Relaxed point defects in MoTe2As2 (P3m1)

Each is one defect in a periodic cell, named by the atoms that it adds and removes. Nearby atoms may have rearranged, and its site needn't be the most stable one. Unless it was free, the lattice is the bulk crystal's, which may come from another functional.

One interstitial H atom (As24HMo12Te24, charge -1), loosely relaxed in r2SCAN+rVV10:
61
Lattice="0 0 11.746 10.692 6.173 0 0 12.346 0" pbc="T T T"
Mo 1.785 3.115 0.043
Mo 5.361 3.108 0.04
Mo 3.537 6.125 0.04
Mo 6.963 6.195 0.046
H 9.431 6.885 0.032
Mo 1.809 9.281 0.045
Mo 5.356 9.258 0.045
Mo 8.815 9.408 0.044
Mo 3.565 12.318 0.044
Mo 10.684 12.332 0.039
Mo 7.166 12.399 0.037
Mo 8.895 15.422 0.041
Mo 0.19 12.24 0.052
Te 1.759 5.139 1.847
Te 8.896 5.165 1.79
Te 0.007 8.239 1.815
Te 3.573 8.208 1.818
Te 7.122 8.243 1.839
Te 10.667 8.237 1.789
Te 5.377 11.328 1.817
Te 3.563 14.398 1.814
Te 7.128 14.432 1.845
Te 5.293 5.126 1.871
Te 1.869 11.272 1.917
Te 8.903 11.381 1.877
As 1.77 3.086 5.122
As 5.336 3.079 5.147
As 7.115 6.174 5.126
As 10.683 6.172 5.116
As 1.773 9.245 5.148
As 5.337 9.259 5.125
As 8.899 9.263 5.127
As 3.565 12.352 5.144
As 8.901 15.436 5.118
As 3.548 6.175 5.157
As 7.113 12.351 5.155
As 10.689 12.35 5.155
As 1.771 1.033 6.506
As 3.553 4.107 6.518
As 7.131 4.121 6.509
As 1.777 7.202 6.548
As 5.348 7.208 6.518
As 8.909 7.201 6.501
As 3.567 10.287 6.513
As 7.122 10.282 6.516
As 10.688 10.28 6.515
As 5.34 13.378 6.542
As 8.907 13.39 6.519
As 10.681 16.467 6.505
Te 1.858 11.276 9.927
Te 1.756 5.135 9.983
Te 5.294 5.129 9.961
Te 0.005 8.242 10.019
Te 3.57 8.211 10.017
Te 7.117 8.241 10.001
Te 5.369 11.324 10.016
Te 8.902 11.373 9.953
Te 3.556 14.396 10.021
Te 7.126 14.435 9.983
Te 8.898 5.174 10.054
Te 10.661 8.227 10.055

One interstitial H atom (As24HMo12Te24, charge -3), loosely relaxed in r2SCAN+rVV10:
61
Lattice="0 0 11.746 10.692 6.173 0 0 12.346 0" pbc="T T T"
Mo 5.376 3.214 0.049
Mo 3.664 6.014 0.048
H 9.432 6.906 0.026
Mo 1.777 9.424 0.048
Mo 3.511 12.265 0.049
Mo 7.193 12.352 0.045
Mo 1.754 3.108 0.058
Mo 6.835 6.07 0.056
Mo 5.36 9.255 0.054
Mo 8.911 9.519 0.051
Mo 0.203 12.255 0.059
Mo 10.596 12.304 0.052
Mo 8.893 15.418 0.053
Te 1.766 5.157 1.827
Te 8.865 5.176 1.777
Te 0.025 8.249 1.801
Te 3.538 8.184 1.777
Te 7.172 8.217 1.779
Te 10.665 8.242 1.814
Te 5.361 11.313 1.819
Te 3.573 14.395 1.789
Te 7.116 14.42 1.835
Te 5.297 5.104 2.02
Te 1.84 11.317 1.989
Te 8.888 11.4 1.956
As 1.778 3.086 5.071
As 0.013 6.179 5.126
As 7.129 6.179 5.145
As 10.679 6.177 5.112
As 1.779 9.24 5.126
As 5.344 9.251 5.076
As 8.905 9.252 5.118
As 3.586 12.358 5.145
As 8.903 15.44 5.06
As 3.551 6.177 5.156
As 7.102 12.357 5.152
As 5.34 15.41 5.17
As 1.779 1.044 6.49
As 0.012 4.108 6.487
As 3.539 4.102 6.508
As 5.354 7.223 6.519
As 8.919 7.205 6.528
As 3.583 10.278 6.491
As 7.118 10.274 6.49
As 8.922 13.403 6.484
As 7.157 16.458 6.51
As 10.679 16.456 6.476
As 1.775 7.207 6.55
As 5.345 13.368 6.582
Te 5.3 5.106 9.831
Te 1.825 11.32 9.861
Te 8.891 11.392 9.89
Te 1.759 5.146 10.025
Te 0.014 8.246 10.047
Te 10.665 8.235 10.047
Te 5.354 11.305 10.026
Te 7.118 14.422 10.009
Te 8.869 5.18 10.081
Te 3.537 8.186 10.065
Te 7.166 8.217 10.076
Te 3.563 14.397 10.064

One interstitial H atom (As24HMo12Te24, charge -2, atomic moments summing to 1 μB), loosely relaxed in r2SCAN+rVV10:
61
Lattice="0 0 11.746 10.692 6.173 0 0 12.346 0" pbc="T T T"
Mo 1.775 3.109 0.049
Mo 5.325 3.112 0.046
Mo 3.547 6.1 0.044
H 9.403 6.907 0.031
Mo 1.825 9.288 0.046
Mo 5.365 9.256 0.048
Mo 8.899 9.54 0.049
Mo 3.567 12.306 0.046
Mo 7.192 12.393 0.041
Mo 10.658 12.357 0.044
Mo 8.896 15.426 0.047
Mo 6.892 6.06 0.052
Mo 0.172 12.249 0.057
Te 1.745 5.146 1.842
Te 8.888 5.159 1.796
Te 3.593 8.199 1.817
Te 7.188 8.211 1.778
Te 10.667 8.247 1.794
Te 0.019 8.261 1.817
Te 5.39 11.316 1.82
Te 3.546 14.381 1.82
Te 7.115 14.434 1.837
Te 5.249 5.098 1.922
Te 1.865 11.274 1.916
Te 8.907 11.432 1.932
As 1.768 3.088 5.102
As 7.11 6.173 5.112
As 10.685 6.172 5.095
As 1.777 9.241 5.142
As 5.341 9.256 5.104
As 8.897 9.268 5.11
As 3.574 12.352 5.143
As 8.898 15.437 5.097
As 0.001 6.181 5.157
As 3.544 6.18 5.161
As 7.104 12.354 5.164
As 5.333 15.42 5.158
As 1.769 1.035 6.492
As 3.542 4.107 6.516
As 7.138 4.124 6.503
As 5.353 7.213 6.515
As 8.909 7.201 6.482
As 3.575 10.282 6.505
As 7.121 10.275 6.512
As 10.687 10.276 6.506
As 8.908 13.399 6.515
As 10.678 16.469 6.488
As 1.776 7.207 6.559
As 5.335 13.377 6.562
Te 5.257 5.098 9.92
Te 1.851 11.281 9.931
Te 8.909 11.421 9.906
Te 1.741 5.14 9.999
Te 3.594 8.201 10.022
Te 0.013 8.261 10.024
Te 5.384 11.31 10.017
Te 3.541 14.381 10.025
Te 7.114 14.437 10.002
Te 8.891 5.165 10.057
Te 7.185 8.209 10.068
Te 10.661 8.236 10.059

One interstitial H atom (As46HMo23Te46, charge +1), relaxed in r2SCAN+rVV10:
116
Lattice="1.782 9.2595 11.746 12.474 9.2595 0 -10.692 12.346 0" pbc="T T T"
Mo -1.775 3.034 0.037
Mo 1.791 3.085 0.033
Mo -3.568 6.152 0.03
Mo 0.011 6.151 0.03
Mo 3.582 6.173 0.029
Mo 7.152 6.176 0.031
Mo -1.782 9.245 0.03
Mo 1.79 9.25 0.029
Mo -5.352 9.25 0.029
Mo 5.364 9.267 0.029
Mo 8.956 9.28 0.037
Mo 12.439 9.282 0.036
H 10.691 10.281 0.018
Mo -3.569 12.338 0.03
Mo -0.003 12.335 0.03
Mo 3.559 12.342 0.028
Mo 7.127 12.344 0.032
Mo -7.137 12.353 0.031
Mo -5.332 15.436 0.03
Mo -1.776 15.421 0.029
Mo 1.779 15.422 0.028
Mo 5.335 15.432 0.027
Mo 0.004 18.514 0.032
Mo 3.548 18.52 0.03
Te -1.776 5.122 1.817
Te 1.802 5.152 1.824
Te -3.563 8.221 1.819
Te 0.005 8.221 1.819
Te 3.58 8.233 1.819
Te 7.154 8.242 1.816
Te -5.35 11.311 1.82
Te -1.783 11.308 1.821
Te 1.781 11.31 1.82
Te 5.339 11.32 1.821
Te -7.108 14.408 1.824
Te -3.556 14.396 1.821
Te 0.003 14.393 1.823
Te 3.562 14.4 1.822
Te 7.12 14.411 1.821
Te -5.328 17.497 1.823
Te -1.775 17.476 1.823
Te 1.788 17.476 1.824
Te 5.341 17.493 1.821
Te 3.55 20.586 1.82
Te 0.043 2.077 1.862
Te 8.881 11.338 1.86
Te 0.009 20.537 1.86
As -0.004 6.17 5.143
As 3.562 6.171 5.144
As -1.786 9.257 5.142
As 1.778 9.257 5.142
As 5.344 9.257 5.145
As -3.568 12.344 5.141
As -0.004 12.344 5.142
As 3.561 12.345 5.144
As 7.124 12.345 5.149
As 10.688 12.343 5.15
As -8.913 15.431 5.148
As -5.349 15.431 5.144
As -1.786 15.432 5.144
As 1.779 15.432 5.145
As 5.343 15.432 5.146
As 8.906 15.43 5.143
As -3.568 18.518 5.148
As 3.561 18.518 5.145
As 7.124 18.517 5.142
As 5.341 21.603 5.144
As -0.004 18.515 5.151
As -1.785 21.604 5.152
As 1.778 21.603 5.15
As 1.778 7.2 6.514
As -0.004 10.286 6.515
As 3.56 10.286 6.514
As 7.124 10.287 6.521
As -5.35 13.373 6.516
As -1.786 13.373 6.515
As 1.778 13.374 6.515
As 5.341 13.375 6.519
As 8.906 13.374 6.52
As -7.13 16.461 6.518
As -3.568 16.459 6.518
As -0.004 16.457 6.521
As 3.561 16.461 6.519
As 7.126 16.461 6.517
As 10.688 16.459 6.515
As -5.351 19.547 6.52
As -1.786 19.546 6.523
As 1.779 19.545 6.522
As 5.343 19.546 6.518
As 8.906 19.546 6.514
As -0.003 22.632 6.525
As 3.561 22.632 6.52
As 1.779 25.719 6.519
Te 1.82 11.333 9.957
Te 5.366 11.321 9.986
Te -3.569 14.409 9.984
Te 0.006 14.377 9.994
Te 3.584 14.408 9.985
Te 7.149 14.411 9.985
Te -5.352 17.495 9.984
Te -1.78 17.48 9.987
Te 1.787 17.479 9.988
Te 5.363 17.492 9.985
Te 8.94 17.503 9.995
Te 12.483 17.457 9.957
Te -7.143 20.588 9.993
Te -3.568 20.572 9.986
Te -0.001 20.567 9.987
Te 3.562 20.569 9.984
Te 7.124 20.579 9.984
Te 10.669 20.594 9.959
Te -1.773 23.655 9.983
Te 1.787 23.651 9.981
Te 5.345 23.659 9.98
Te 0.009 26.737 9.985
Te 3.569 26.738 9.983
